Relaxed structures from a DFT study of an O vacancy near the interface of amorphous HfO2 on amorphous In3GaZn2O8

They can include metastable forms and reference structures, such as a clean host or a free molecule. Learned potentials proposed many of the starting structures, and made any amorphous part.

A periodic cell (Ga10Hf40In30O159Zn20), relaxed in r2SCAN:
259
Lattice="11 0 0 0 11 0 0 0 26.6804" pbc="T T T"
O 4.371 5.703 0.334
In 1.753 9.245 0.311
O 5.102 10.954 0.491
Ga 0.837 4.069 0.747
O 3.507 8.23 0.722
O 10.492 5.357 0.874
In 9.62 1.816 0.957
Zn 5.078 1.828 1.08
O 0.448 7.729 1.113
O 6.998 5.264 1.421
Zn 6.918 7.363 1.438
O 8.87 7.318 1.546
O 7.439 9.643 1.481
In 9.639 9.362 1.816
O 0.555 2.599 1.884
O 0.721 10.165 1.926
O 1.943 5.015 2.006
In 4.864 9.482 1.983
In 1.829 0.942 2.127
In 3.681 6.46 2.12
In 8.885 5.248 2.322
Zn 7.258 0.356 2.385
O 3.558 2.143 2.386
Ga 0.764 6.441 2.43
O 9.264 0.379 2.475
O 6.396 2.211 2.526
Zn 5.947 4.079 2.496
O 9.12 3.179 2.727
O 5.406 7.576 2.754
O 3.146 10.385 2.962
Zn 3.031 3.754 3.341
O 2.155 7.306 3.316
O 4.595 4.983 3.484
O 5.801 10.644 3.567
O 10.531 5.854 3.659
Zn 4.321 0.879 3.777
In 1.588 9.211 3.797
Zn 7.771 2.411 3.949
O 10.302 9.038 3.899
In 10.963 3.419 3.955
O 0.721 1.283 4.198
O 7.89 5.603 4.21
In 9.997 0.092 4.526
In 5.78 6.557 4.664
In 9.265 7.344 4.701
O 8.037 0.654 4.913
O 1.851 3.808 4.872
O 7.296 8.048 4.924
O 3.555 1.392 5.415
In 6.665 9.9 5.359
O 7.043 3.073 5.635
O 9.778 3.67 5.639
Ga 8.072 4.64 5.833
O 3.892 6.873 5.76
O 1.91 9.145 5.859
In 1.58 1.449 6.164
In 2.607 5.249 6.207
O 6.306 5.452 6.349
O 4.772 9.702 6.412
O 10.781 0.108 6.51
O 9.9 7.999 6.572
Ga 3.434 8.412 6.634
Ga 4.261 0.44 6.823
Zn 5.473 3.565 6.806
In 7.642 1.426 6.901
Zn 0.339 9.217 6.975
O 7.518 10.36 7.22
O 5.582 1.561 7.407
O 8.79 5.365 7.431
O 0.994 5.59 7.435
O 3.777 4.137 7.475
In 10.548 4.04 7.649
O 2.736 0.46 7.833
O 0.849 2.365 7.94
Ga 9.111 7.117 7.931
O 9.078 2.323 8.056
Zn 6.454 6.041 8.139
In 10.349 0.598 8.531
O 2.985 8.104 8.464
O 6.346 4.053 8.759
O 7.513 7.6 8.763
O 0.547 9.757 8.897
Zn 1.365 6.687 8.978
In 7.025 9.718 9.1
Zn 2.147 2.095 9.348
O 10.356 7.027 9.296
Zn 5.402 1.333 9.385
In 2.659 10.018 9.398
In 4.35 4.472 9.481
O 4.902 10.409 9.636
O 7.267 1.156 9.729
In 8.023 3.297 9.674
O 5.311 6.421 9.745
O 9.08 10.009 9.737
O 10.007 4.262 9.812
O 4.015 2.486 9.938
O 2.675 5.62 10.174
Ga 10.522 8.778 10.266
O 10.401 1.232 10.492
In 3.687 7.419 10.571
O 2.309 0.554 10.732
Ga 9.73 5.916 10.791
O 1.275 7.832 10.765
In 6.939 7.119 11.03
O 7.908 5.277 11.108
In 8.536 0.507 11.243
O 1.641 3.034 11.185
O 6.608 9.163 11.193
O 9.114 7.652 11.36
In 10.595 3.053 11.57
O 3.451 9.171 11.644
Ga 5.078 10.166 11.588
Zn 0.74 0.383 11.779
O 8.476 2.67 11.774
In 3.552 1.962 11.957
In 2.057 4.864 12.049
O 10.823 9.685 12.049
O 4.039 4.069 12.215
O 10.772 5.227 12.231
O 5.44 0.932 12.28
O 5.177 6.84 12.47
Zn 7.656 4.1 12.621
In 1.413 8.4 12.772
O 10.834 1.507 13.106
In 9.123 8.781 13.12
O 8.142 10.734 13.113
Ga 4.894 5.227 13.3
O 2.21 6.489 13.471
O 2.603 1.012 13.587
O 5.155 9.902 13.69
O 6.439 4.402 13.925
O 10.701 7.626 13.943
Zn 5.726 8.076 13.901
O 1.242 3.941 13.963
O 7.587 7.707 13.958
Hf 6.335 0.449 14.226
Hf 0.164 5.72 14.286
Zn 3.348 10.393 14.349
Zn 9.72 0.693 14.555
Hf 1.165 2.059 14.648
O 2.229 8.795 14.74
O 4.203 5.308 15.048
O 5.202 1.977 15.115
O 9.415 5.277 15.177
O 8.043 0.536 15.426
Zn 7.95 6.621 15.435
Hf 3.071 7.01 15.43
O 0.42 10.969 15.389
O 10.345 2.445 15.515
O 4.86 7.979 15.674
Hf 5.709 3.945 15.845
O 1.305 6.054 15.991
O 2.417 2.358 16.228
O 5.823 10.771 16.178
O 3.079 10.729 16.311
O 7.415 2.882 16.442
Hf 9.259 3.741 16.529
O 6.714 5.538 16.495
Hf 1.314 9.795 16.648
Hf 4.308 1.2 16.861
O 7.674 7.945 17.003
Hf 5.818 8.934 17.183
Hf 7.764 0.935 17.34
O 4.528 3.45 17.389
O 2.574 7.828 17.384
O 10.786 8.227 17.375
O 0.167 4.169 17.562
O 9.474 10.728 17.686
Hf 2.058 3.334 17.909
Hf 0.884 6.574 17.931
O 8.76 4.871 18.122
O 9.249 2.17 18.202
O 5.919 1.297 18.308
Hf 9.037 8.821 18.335
Hf 7.088 6.064 18.413
O 5.367 7.428 18.486
O 4.518 9.916 18.521
O 7.225 10.044 18.499
O 1.266 10.706 18.467
O 3.344 1.846 18.678
O 2.26 5.163 18.819
O 0.887 2.191 19.114
Hf 10.494 0.597 19.24
O 6.026 4.781 19.343
Hf 10.126 3.745 19.447
Hf 3.677 8.18 19.442
Hf 5.223 2.998 19.48
O 8.378 7.251 19.526
O 10.743 5.892 19.572
O 1.532 7.691 19.742
O 10.059 9.488 19.975
Hf 5.915 10.728 20.041
Hf 2.499 0.685 20.126
O 6.836 2.41 20.49
O 8.691 4.534 20.647
O 4.519 1.05 20.734
O 9.83 1.989 20.685
O 3.659 6.604 20.731
O 2.714 9.719 20.736
Hf 1.578 5.751 20.764
O 5.095 9.065 20.92
O 0.624 0.198 21.016
O 0.492 4.004 21.079
O 4.278 3.704 21.151
Hf 9.325 6.351 21.18
Hf 0.705 9.088 21.225
O 7.366 10.64 21.362
O 2.29 1.934 21.736
O 0.149 6.981 21.91
Hf 7.544 3.462 21.974
Hf 0.292 2.128 22.135
O 8.059 7.606 22.109
Hf 4.451 5.496 22.279
O 6.455 5.177 22.379
O 2.299 5.625 22.616
Hf 3.929 9.124 22.634
Hf 4.161 2.15 22.675
Hf 8.226 9.525 22.677
O 1.99 8.567 22.829
O 10.248 9.391 22.789
O 8.9 5.337 23.041
O 4.191 0.031 23.112
O 6.222 2.346 23.207
O 8.962 2.59 23.241
O 4.857 7.361 23.281
O 4.077 4.038 23.645
O 0.606 0.668 23.734
O 0.478 3.25 23.824
Hf 7.288 6.575 23.821
Hf 1.38 6.887 23.894
O 8.649 10.917 24.226
O 7.294 8.642 24.264
O 3.237 1.837 24.566
Hf 9.76 4.197 24.552
Hf 7.548 1.681 24.659
Hf 10.522 10.231 24.723
O 3.799 9.176 24.846
O 6.152 0.179 24.896
O 10.958 5.896 24.905
O 5.781 5.768 24.995
O 2.832 6.301 25.082
Hf 4.139 0.106 25.272
Hf 1.197 1.862 25.304
O 0.614 8.494 25.251
O 8.04 3.509 25.425
O 8.445 6.232 25.459
Hf 3.876 4.279 25.62
Hf 4.526 7.361 25.622
Hf 7.286 9.894 26.101
O 10.858 0.532 26.214
O 10.597 3.085 26.172
O 9.296 9.133 26.204
O 5.307 3.094 26.334
O 2.167 3.505 26.278
Zn 6.761 4.633 26.312
Hf 10.047 7.1 26.367
O 2.398 0.282 26.476
O 7.952 0.956 26.597
O 6.091 8.252 26.551

A periodic cell (Ga10Hf40In30O159Zn20, charge +2), relaxed in r2SCAN:
259
Lattice="11 0 0 0 11 0 0 0 26.6804" pbc="T T T"
O 4.385 5.735 0.341
In 1.731 9.251 0.279
O 5.068 0.005 0.533
Ga 0.852 4.066 0.744
O 3.485 8.265 0.745
O 10.523 5.378 0.922
In 9.655 1.822 0.962
Zn 5.052 1.873 1.089
O 0.427 7.772 1.143
O 7.009 5.305 1.436
Zn 6.924 7.409 1.436
O 7.448 9.639 1.48
O 8.873 7.331 1.617
In 9.637 9.382 1.811
O 0.593 2.607 1.925
O 0.728 10.193 1.944
In 1.887 0.944 2.021
O 1.962 5.032 1.987
In 4.84 9.514 1.982
In 3.669 6.498 2.105
Zn 7.231 0.427 2.211
In 8.884 5.245 2.341
O 3.572 2.157 2.439
Zn 5.917 4.115 2.44
Ga 0.752 6.435 2.411
O 9.254 0.398 2.486
O 6.429 2.277 2.495
O 9.157 3.192 2.786
O 5.388 7.61 2.762
O 3.13 10.417 3.03
Zn 3.018 3.793 3.31
O 2.141 7.291 3.337
O 4.608 5.012 3.501
O 5.799 10.729 3.511
O 10.526 5.879 3.664
In 1.558 9.202 3.757
Zn 4.271 0.883 3.865
Zn 7.752 2.404 3.946
O 10.286 9.077 3.921
In 10.993 3.447 3.993
O 0.695 1.329 4.285
O 7.897 5.599 4.269
In 9.965 0.133 4.523
In 5.808 6.557 4.621
In 9.241 7.355 4.647
O 1.873 3.958 4.839
O 8.029 0.705 4.944
O 7.28 8.076 4.875
In 6.633 9.939 5.265
O 3.626 1.521 5.525
O 7.027 3.072 5.653
O 9.806 3.77 5.672
O 3.982 6.947 5.848
O 1.828 9.107 5.826
Ga 8.065 4.622 5.898
In 1.581 1.27 6.2
In 2.649 5.331 6.207
O 4.742 9.783 6.344
O 6.3 5.452 6.364
O 10.703 0.013 6.516
Zn 5.301 3.458 6.512
O 9.854 7.807 6.565
Ga 3.394 8.516 6.628
Ga 4.3 0.491 6.958
In 7.599 1.381 6.981
Zn 0.246 9.107 6.969
O 7.455 10.315 7.126
O 1.044 5.6 7.443
O 5.572 1.69 7.487
O 3.93 4.302 7.468
In 10.638 4.034 7.64
O 8.667 5.179 7.636
O 2.678 0.29 7.745
O 0.836 2.304 7.887
Zn 6 6.469 7.874
Ga 8.992 7.011 7.948
O 9.073 2.336 8.038
O 3 8.104 8.445
In 10.307 0.521 8.538
O 7.392 7.647 8.634
O 0.542 9.693 8.856
Zn 1.334 6.703 9.003
In 6.975 9.777 9.059
O 10.288 7.022 9.254
In 2.634 9.999 9.426
O 7.273 0.868 9.522
Zn 1.908 2.078 9.457
In 8.184 3.595 9.493
Zn 5.488 1.536 9.578
In 4.307 4.391 9.56
O 5.285 6.35 9.63
O 4.818 10.497 9.566
O 9.093 9.973 9.684
O 3.786 2.416 9.83
O 10.197 4.297 9.798
O 6.196 3.524 10.028
O 2.656 5.62 10.165
Ga 10.49 8.769 10.252
O 10.425 1.241 10.459
In 3.717 7.369 10.576
O 2.208 0.516 10.745
Ga 9.778 5.96 10.813
O 1.177 7.774 10.764
O 7.986 5.322 10.938
In 6.959 7.095 10.923
In 8.513 0.564 11.147
O 6.468 9.081 11.063
O 1.54 3.012 11.247
O 9.094 7.692 11.34
O 3.398 9.147 11.54
Ga 5.021 10.181 11.494
O 8.419 2.671 11.568
In 10.487 3.069 11.64
Zn 0.673 0.398 11.839
In 3.471 1.948 11.912
Zn 6.912 3.788 11.94
In 1.98 4.868 12.035
O 10.806 9.684 12.047
O 3.969 4.075 12.126
O 5.394 0.953 12.153
O 10.763 5.248 12.249
O 5.158 6.819 12.36
In 1.375 8.389 12.761
O 8.009 10.717 12.956
O 10.748 1.523 13.14
In 9.095 8.823 13.102
Ga 4.833 5.226 13.238
O 2.22 6.497 13.441
O 2.554 1.011 13.558
O 5.101 9.915 13.595
O 6.367 4.269 13.674
Zn 5.693 8.085 13.808
O 10.669 7.639 13.932
O 7.553 7.754 13.926
O 1.207 3.952 13.963
Hf 6.337 0.409 14.159
Hf 0.146 5.738 14.308
Zn 3.326 10.414 14.347
Zn 9.744 0.71 14.645
Hf 1.16 2.076 14.654
O 2.23 8.795 14.709
O 5.18 1.933 15.007
O 4.231 5.319 14.997
O 9.44 5.317 15.24
O 8.056 0.367 15.365
Zn 7.953 6.641 15.37
Hf 3.077 7.014 15.405
O 0.45 10.973 15.381
O 10.364 2.438 15.577
O 4.865 7.989 15.606
Hf 5.76 3.894 15.674
O 1.325 6.045 15.982
O 5.823 10.772 16.137
O 2.43 2.402 16.205
O 7.438 2.777 16.3
O 3.079 10.753 16.302
O 6.793 5.444 16.4
Hf 9.213 3.742 16.517
Hf 1.332 9.789 16.643
Hf 4.336 1.234 16.817
O 7.649 7.906 16.977
Hf 5.804 8.925 17.146
Hf 7.763 0.877 17.282
O 4.679 3.386 17.285
O 2.567 7.84 17.357
O 10.773 8.201 17.359
O 0.124 4.182 17.57
O 9.475 10.69 17.659
Hf 1.987 3.328 17.896
Hf 0.875 6.567 17.919
O 9.21 2.127 18.197
O 8.696 4.781 18.162
O 5.934 1.268 18.29
Hf 7.056 6.038 18.342
Hf 9.023 8.785 18.312
O 5.334 7.395 18.419
O 4.516 9.89 18.504
O 7.217 10.012 18.461
O 1.262 10.692 18.46
O 3.345 1.896 18.656
O 2.253 5.141 18.805
O 0.853 2.164 19.091
Hf 10.467 0.57 19.227
O 5.997 4.793 19.331
Hf 5.228 2.994 19.432
Hf 10.082 3.714 19.445
Hf 3.676 8.158 19.421
O 8.342 7.206 19.49
O 10.724 5.882 19.565
O 1.529 7.674 19.724
O 10.044 9.452 19.961
Hf 5.908 10.711 20.009
Hf 2.496 0.676 20.082
O 6.816 2.404 20.484
O 4.508 1.025 20.707
O 9.816 1.962 20.687
O 8.708 4.515 20.704
O 3.647 6.585 20.72
O 2.707 9.709 20.723
Hf 1.562 5.734 20.752
O 5.086 9.043 20.902
O 0.619 0.185 20.996
O 4.3 3.686 21.148
O 0.497 3.976 21.061
Hf 9.305 6.357 21.157
Hf 0.701 9.077 21.206
O 7.36 10.632 21.339
O 2.291 1.914 21.712
O 0.136 6.974 21.903
Hf 7.505 3.446 21.969
Hf 0.299 2.116 22.102
O 8.039 7.617 22.098
Hf 4.443 5.478 22.258
O 6.451 5.18 22.388
O 2.288 5.615 22.613
Hf 3.917 9.126 22.607
Hf 4.155 2.133 22.652
Hf 8.213 9.531 22.666
O 1.976 8.562 22.825
O 10.232 9.403 22.785
O 4.221 0.021 23.114
O 8.904 5.378 23.079
O 6.209 2.334 23.237
O 8.922 2.6 23.26
O 4.829 7.368 23.29
O 4.066 4.027 23.644
O 0.607 0.659 23.728
O 0.456 3.235 23.819
Hf 7.29 6.58 23.813
Hf 1.371 6.879 23.876
O 7.294 8.642 24.272
O 8.627 10.916 24.258
Hf 9.749 4.196 24.539
O 3.216 1.809 24.553
Hf 7.535 1.7 24.683
Hf 10.516 10.236 24.703
O 6.147 0.184 24.941
O 10.952 5.897 24.926
O 3.755 9.191 24.863
O 5.774 5.783 24.994
O 2.821 6.307 25.095
Hf 4.141 0.11 25.273
Hf 1.194 1.878 25.277
O 0.602 8.495 25.252
O 8.059 3.508 25.476
O 8.421 6.257 25.506
Hf 3.88 4.31 25.612
Hf 4.516 7.379 25.599
Hf 7.305 9.879 26.083
O 10.865 0.543 26.211
O 10.616 3.108 26.201
O 9.309 9.134 26.228
O 2.19 3.494 26.286
Zn 6.783 4.684 26.309
O 5.311 3.138 26.359
Hf 10.046 7.097 26.374
O 2.402 0.304 26.532
O 6.061 8.287 26.564
O 7.947 0.958 26.657

A periodic cell (Ga10Hf40In30O159Zn20, charge +2), relaxed in r2SCAN:
259
Lattice="11 0 0 0 11 0 0 0 26.6804" pbc="T T T"
In 1.75 9.246 0.302
O 4.388 5.722 0.353
O 5.105 10.979 0.524
O 3.499 8.244 0.746
Ga 0.855 4.072 0.754
O 10.528 5.381 0.921
In 9.642 1.822 0.959
Zn 5.083 1.851 1.082
O 0.43 7.768 1.142
O 7.014 5.279 1.437
Zn 6.926 7.374 1.45
O 7.454 9.642 1.497
O 8.875 7.327 1.597
In 9.647 9.376 1.814
O 0.588 2.605 1.917
O 0.73 10.187 1.945
In 1.878 0.941 2.041
O 1.957 5.025 2.013
In 4.875 9.486 1.981
In 3.678 6.481 2.127
Zn 7.246 0.395 2.299
In 8.896 5.25 2.336
O 3.577 2.15 2.406
Ga 0.755 6.441 2.422
O 9.263 0.394 2.487
O 6.415 2.242 2.527
Zn 5.934 4.097 2.469
O 9.145 3.185 2.754
O 5.404 7.588 2.782
O 3.152 10.394 2.97
Zn 3.035 3.771 3.321
O 2.142 7.307 3.325
O 4.605 4.995 3.492
O 5.812 10.678 3.556
O 10.534 5.879 3.678
Zn 4.303 0.872 3.795
In 1.588 9.217 3.766
O 10.304 9.066 3.914
Zn 7.77 2.406 3.951
In 10.989 3.408 3.961
O 0.711 1.286 4.237
O 7.907 5.615 4.23
In 9.988 0.113 4.519
In 5.787 6.559 4.667
In 9.263 7.355 4.678
O 1.864 3.851 4.847
O 8.039 0.66 4.932
O 7.302 8.062 4.918
In 6.66 9.915 5.331
O 3.538 1.377 5.438
O 7.06 3.072 5.647
O 9.799 3.66 5.637
Ga 8.088 4.634 5.835
O 3.883 6.878 5.758
O 1.896 9.169 5.832
In 1.571 1.357 6.186
In 2.619 5.245 6.209
O 6.315 5.458 6.347
O 4.765 9.7 6.377
O 10.746 0.075 6.514
O 9.904 7.964 6.557
Ga 3.417 8.425 6.615
Ga 4.263 0.427 6.842
Zn 5.487 3.566 6.816
In 7.638 1.418 6.917
Zn 0.329 9.192 6.966
O 7.492 10.351 7.204
O 5.58 1.559 7.4
O 8.802 5.34 7.434
O 1.009 5.571 7.438
O 3.8 4.158 7.48
In 10.563 4.02 7.646
O 2.728 0.403 7.836
O 0.855 2.336 7.923
Ga 9.116 7.093 7.924
O 9.091 2.309 8.045
Zn 6.448 6.032 8.141
O 2.977 8.098 8.435
In 10.344 0.576 8.538
O 7.521 7.584 8.744
O 6.352 4.039 8.759
O 0.538 9.74 8.88
Zn 1.378 6.685 8.977
In 7.023 9.695 9.084
O 10.366 7.015 9.284
Zn 5.416 1.331 9.393
Zn 2.133 2.071 9.351
In 2.655 9.979 9.428
In 4.355 4.456 9.502
O 4.927 10.408 9.598
O 7.284 1.163 9.707
In 8.039 3.297 9.667
O 5.318 6.407 9.744
O 9.073 10.008 9.715
O 10.016 4.248 9.798
O 4.007 2.468 9.915
O 2.677 5.616 10.17
Ga 10.514 8.771 10.257
O 10.402 1.226 10.488
In 3.704 7.384 10.606
O 2.296 0.544 10.72
O 1.284 7.845 10.749
Ga 9.736 5.907 10.78
In 6.946 7.103 11.047
O 7.914 5.267 11.091
In 8.537 0.507 11.237
O 1.64 3.027 11.165
O 6.604 9.141 11.159
O 9.119 7.647 11.339
In 10.599 3.044 11.58
O 3.463 9.179 11.565
Ga 5.092 10.164 11.567
Zn 0.742 0.378 11.795
O 8.477 2.672 11.757
In 3.551 1.956 11.946
In 2.051 4.848 12.049
O 10.813 9.678 12.03
O 5.438 0.929 12.244
O 4.052 4.073 12.167
O 10.772 5.216 12.213
O 5.154 6.842 12.448
Zn 7.653 4.09 12.615
In 1.381 8.379 12.769
O 10.818 1.498 13.105
In 9.11 8.772 13.11
O 8.119 10.71 13.084
Ga 4.883 5.223 13.288
O 2.205 6.479 13.443
O 2.591 1.004 13.562
O 5.145 9.898 13.651
O 1.231 3.926 13.94
O 6.433 4.412 13.904
O 10.683 7.611 13.924
O 7.571 7.658 13.896
Zn 5.719 8.076 13.899
Hf 6.327 0.444 14.224
Hf 0.157 5.704 14.289
Zn 3.346 10.393 14.349
Zn 9.725 0.694 14.583
Hf 1.164 2.044 14.657
O 2.233 8.79 14.699
O 4.196 5.307 15.027
O 5.194 1.973 15.094
O 9.405 5.272 15.168
O 8.037 0.512 15.41
Zn 7.937 6.624 15.425
Hf 3.067 7.015 15.419
O 0.43 10.968 15.38
O 10.347 2.447 15.517
O 4.857 7.979 15.662
Hf 5.709 3.941 15.834
O 1.299 6.054 15.976
O 2.418 2.364 16.222
O 5.808 10.764 16.158
O 3.074 10.727 16.302
O 7.415 2.87 16.417
Hf 9.251 3.743 16.532
O 6.713 5.53 16.489
Hf 1.313 9.793 16.662
Hf 4.304 1.202 16.856
O 7.67 7.947 16.985
Hf 5.812 8.934 17.183
Hf 7.764 0.932 17.333
O 4.539 3.444 17.38
O 2.559 7.84 17.36
O 10.781 8.225 17.372
O 0.16 4.178 17.562
O 9.472 10.727 17.682
Hf 2.047 3.336 17.91
Hf 0.879 6.572 17.927
O 8.747 4.861 18.131
O 9.24 2.169 18.201
O 5.918 1.295 18.3
Hf 9.033 8.819 18.332
Hf 7.077 6.06 18.411
O 5.357 7.423 18.478
O 4.514 9.916 18.521
O 7.219 10.043 18.491
O 1.262 10.709 18.467
O 3.34 1.849 18.675
O 2.257 5.164 18.817
O 0.878 2.194 19.115
Hf 10.486 0.598 19.242
O 6.027 4.776 19.353
Hf 5.219 2.994 19.478
Hf 10.118 3.748 19.452
O 8.367 7.251 19.524
Hf 3.68 8.18 19.45
O 10.74 5.895 19.575
O 1.536 7.691 19.737
O 10.059 9.485 19.972
Hf 5.914 10.729 20.041
Hf 2.496 0.686 20.125
O 6.827 2.394 20.495
O 4.513 1.047 20.736
O 9.823 1.993 20.69
O 8.696 4.538 20.67
O 3.657 6.602 20.739
O 2.708 9.721 20.744
Hf 1.576 5.754 20.765
O 5.086 9.064 20.922
O 0.619 0.203 21.017
O 0.495 4.003 21.083
O 4.288 3.701 21.164
Hf 9.32 6.363 21.179
Hf 0.701 9.09 21.227
O 7.36 10.636 21.369
O 2.291 1.933 21.742
O 0.147 6.988 21.913
Hf 7.533 3.453 21.97
Hf 0.294 2.133 22.127
O 8.051 7.616 22.119
Hf 4.451 5.493 22.283
O 6.457 5.178 22.395
O 2.297 5.626 22.626
Hf 3.923 9.13 22.636
Hf 4.16 2.148 22.679
Hf 8.216 9.531 22.691
O 1.983 8.572 22.842
O 10.238 9.403 22.799
O 4.207 0.031 23.129
O 8.91 5.362 23.067
O 6.221 2.347 23.23
O 8.947 2.6 23.257
O 4.844 7.37 23.299
O 0.609 0.67 23.742
O 4.075 4.038 23.659
O 0.471 3.249 23.835
Hf 7.295 6.577 23.826
Hf 1.382 6.887 23.895
O 7.293 8.641 24.291
O 8.639 10.92 24.261
O 3.23 1.826 24.576
Hf 9.757 4.204 24.553
Hf 7.544 1.696 24.679
Hf 10.524 10.241 24.721
O 6.152 0.186 24.928
O 10.959 5.904 24.929
O 3.777 9.188 24.872
O 5.783 5.782 25.007
O 2.831 6.309 25.105
Hf 4.147 0.112 25.284
Hf 1.199 1.882 25.294
O 0.612 8.502 25.265
O 8.062 3.506 25.466
O 8.439 6.24 25.497
Hf 3.886 4.301 25.63
Hf 4.526 7.373 25.622
Hf 7.297 9.892 26.106
O 10.87 0.547 26.225
O 10.615 3.11 26.204
O 9.306 9.139 26.23
O 2.189 3.501 26.298
Zn 6.783 4.663 26.315
O 5.322 3.122 26.355
Hf 10.05 7.106 26.378
O 2.411 0.298 26.532
O 7.948 0.96 26.644
O 6.071 8.279 26.59
